Relaxed structures from a DFT study of NiAl (Pm-3m); in biaxial tension in (110)

They can include metastable forms, forms that only their symmetry keeps from distorting, and reference structures, such as a clean host or a free molecule. Many lattices were held, and may come from another functional.

The crystal (NiAl), relaxed in r2SCAN with its biaxial tensile strain held at 0.8% and its other strains free:
{"group": "Cmmm", "cell": {"a": 4.024, "b": 4.078, "c": 2.883}, "sites": [["Al", "2c", 0, 0.5, 0.5], ["Ni", "2a", 0, 0, 0]]}

The crystal (NiAl), relaxed in r2SCAN with its biaxial tensile strain held at 2% and its other strains free:
{"group": "Cmmm", "cell": {"a": 3.993, "b": 4.126, "c": 2.918}, "sites": [["Al", "2c", 0, 0.5, 0.5], ["Ni", "2a", 0, 0, 0]]}

The crystal (NiAl), relaxed in r2SCAN with its biaxial tensile strain held at 4% and its other strains free:
{"group": "Cmmm", "cell": {"a": 3.941, "b": 4.207, "c": 2.975}, "sites": [["Al", "2c", 0, 0.5, 0.5], ["Ni", "2a", 0, 0, 0]]}

The crystal (NiAl), relaxed in r2SCAN with its biaxial tensile strain held at 6% and its other strains free:
{"group": "Cmmm", "cell": {"a": 3.887, "b": 4.288, "c": 3.032}, "sites": [["Al", "2c", 0, 0.5, 0.5], ["Ni", "2a", 0, 0, 0]]}

The crystal (NiAl), relaxed in r2SCAN with its biaxial tensile strain held at 8% and its other strains free:
{"group": "Cmmm", "cell": {"a": 3.828, "b": 4.369, "c": 3.089}, "sites": [["Al", "2c", 0, 0.5, 0.5], ["Ni", "2a", 0, 0, 0]]}

The crystal (NiAl), relaxed in r2SCAN with its biaxial tensile strain held at 10% and its other strains free:
{"group": "Cmmm", "cell": {"a": 3.763, "b": 4.45, "c": 3.146}, "sites": [["Al", "2c", 0, 0.5, 0.5], ["Ni", "2a", 0, 0, 0]]}

The crystal (NiAl), relaxed in r2SCAN with its biaxial tensile strain held at 14% and its other strains free:
{"group": "Cmmm", "cell": {"a": 3.592, "b": 4.612, "c": 3.261}, "sites": [["Al", "2c", 0, 0.5, 0.5], ["Ni", "2a", 0, 0, 0]]}

The crystal (NiAl), relaxed in r2SCAN with its biaxial tensile strain held at 13% and its other strains free:
{"group": "Cmmm", "cell": {"a": 3.644, "b": 4.571, "c": 3.232}, "sites": [["Al", "2c", 0, 0.5, 0.5], ["Ni", "2a", 0, 0, 0]]}

The crystal (NiAl), relaxed in r2SCAN with its biaxial tensile strain held at 12% and its other strains free:
{"group": "Cmmm", "cell": {"a": 3.687, "b": 4.531, "c": 3.204}, "sites": [["Al", "2c", 0, 0.5, 0.5], ["Ni", "2a", 0, 0, 0]]}

The crystal (NiAl), relaxed in PBEsol with its biaxial tensile strain held at 0.8% and its other strains free:
{"group": "Cmmm", "cell": {"a": 4.029, "b": 4.083, "c": 2.887}, "sites": [["Al", "2c", 0, 0.5, 0.5], ["Ni", "2a", 0, 0, 0]]}

The crystal (NiAl), relaxed in PBEsol with its biaxial tensile strain held at 2% and its other strains free:
{"group": "Cmmm", "cell": {"a": 3.996, "b": 4.132, "c": 2.922}, "sites": [["Al", "2c", 0, 0.5, 0.5], ["Ni", "2a", 0, 0, 0]]}

The crystal (NiAl), relaxed in PBEsol with its biaxial tensile strain held at 4% and its other strains free:
{"group": "Cmmm", "cell": {"a": 3.943, "b": 4.213, "c": 2.979}, "sites": [["Al", "2c", 0, 0.5, 0.5], ["Ni", "2a", 0, 0, 0]]}

The crystal (NiAl), relaxed in PBEsol with its biaxial tensile strain held at 6% and its other strains free:
{"group": "Cmmm", "cell": {"a": 3.887, "b": 4.294, "c": 3.036}, "sites": [["Al", "2c", 0, 0.5, 0.5], ["Ni", "2a", 0, 0, 0]]}

The crystal (NiAl), relaxed in PBEsol with its biaxial tensile strain held at 8% and its other strains free:
{"group": "Cmmm", "cell": {"a": 3.825, "b": 4.375, "c": 3.093}, "sites": [["Al", "2c", 0, 0.5, 0.5], ["Ni", "2a", 0, 0, 0]]}

The crystal (NiAl), relaxed in PBEsol with its biaxial tensile strain held at 10% and its other strains free:
{"group": "Cmmm", "cell": {"a": 3.76, "b": 4.456, "c": 3.151}, "sites": [["Al", "2c", 0, 0.5, 0.5], ["Ni", "2a", 0, 0, 0]]}

The crystal (NiAl), relaxed in PBEsol with its biaxial tensile strain held at 14% and its other strains free:
{"group": "Cmmm", "cell": {"a": 3.581, "b": 4.618, "c": 3.265}, "sites": [["Al", "2c", 0, 0.5, 0.5], ["Ni", "2a", 0, 0, 0]]}

The crystal (NiAl), relaxed in PBEsol with its biaxial tensile strain held at 13% and its other strains free:
{"group": "Cmmm", "cell": {"a": 3.634, "b": 4.577, "c": 3.237}, "sites": [["Al", "2c", 0, 0.5, 0.5], ["Ni", "2a", 0, 0, 0]]}

The crystal (NiAl), relaxed in PBEsol with its biaxial tensile strain held at 12% and its other strains free:
{"group": "Cmmm", "cell": {"a": 3.68, "b": 4.537, "c": 3.208}, "sites": [["Al", "2c", 0, 0.5, 0.5], ["Ni", "2a", 0, 0, 0]]}

The crystal (NiAl), relaxed in RPBE with its biaxial tensile strain held at 0.8% and its other strains free:
{"group": "Cmmm", "cell": {"a": 4.102, "b": 4.157, "c": 2.939}, "sites": [["Al", "2c", 0, 0.5, 0.5], ["Ni", "2a", 0, 0, 0]]}

The crystal (NiAl), relaxed in RPBE with its biaxial tensile strain held at 2% and its other strains free:
{"group": "Cmmm", "cell": {"a": 4.07, "b": 4.206, "c": 2.974}, "sites": [["Al", "2c", 0, 0.5, 0.5], ["Ni", "2a", 0, 0, 0]]}

The crystal (NiAl), relaxed in RPBE with its biaxial tensile strain held at 4% and its other strains free:
{"group": "Cmmm", "cell": {"a": 4.015, "b": 4.288, "c": 3.032}, "sites": [["Al", "2c", 0, 0.5, 0.5], ["Ni", "2a", 0, 0, 0]]}

The crystal (NiAl), relaxed in RPBE with its biaxial tensile strain held at 6% and its other strains free:
{"group": "Cmmm", "cell": {"a": 3.959, "b": 4.371, "c": 3.091}, "sites": [["Al", "2c", 0, 0.5, 0.5], ["Ni", "2a", 0, 0, 0]]}

The crystal (NiAl), relaxed in RPBE with its biaxial tensile strain held at 8% and its other strains free:
{"group": "Cmmm", "cell": {"a": 3.899, "b": 4.453, "c": 3.149}, "sites": [["Al", "2c", 0, 0.5, 0.5], ["Ni", "2a", 0, 0, 0]]}

The crystal (NiAl), relaxed in RPBE with its biaxial tensile strain held at 10% and its other strains free:
{"group": "Cmmm", "cell": {"a": 3.834, "b": 4.536, "c": 3.207}, "sites": [["Al", "2c", 0, 0.5, 0.5], ["Ni", "2a", 0, 0, 0]]}

The crystal (NiAl), relaxed in RPBE with its biaxial tensile strain held at 14% and its other strains free:
{"group": "Cmmm", "cell": {"a": 3.651, "b": 4.701, "c": 3.324}, "sites": [["Al", "2c", 0, 0.5, 0.5], ["Ni", "2a", 0, 0, 0]]}

The crystal (NiAl), relaxed in RPBE with its biaxial tensile strain held at 13% and its other strains free:
{"group": "Cmmm", "cell": {"a": 3.708, "b": 4.66, "c": 3.295}, "sites": [["Al", "2c", 0, 0.5, 0.5], ["Ni", "2a", 0, 0, 0]]}

The crystal (NiAl), relaxed in RPBE with its biaxial tensile strain held at 12% and its other strains free:
{"group": "Cmmm", "cell": {"a": 3.753, "b": 4.618, "c": 3.266}, "sites": [["Al", "2c", 0, 0.5, 0.5], ["Ni", "2a", 0, 0, 0]]}
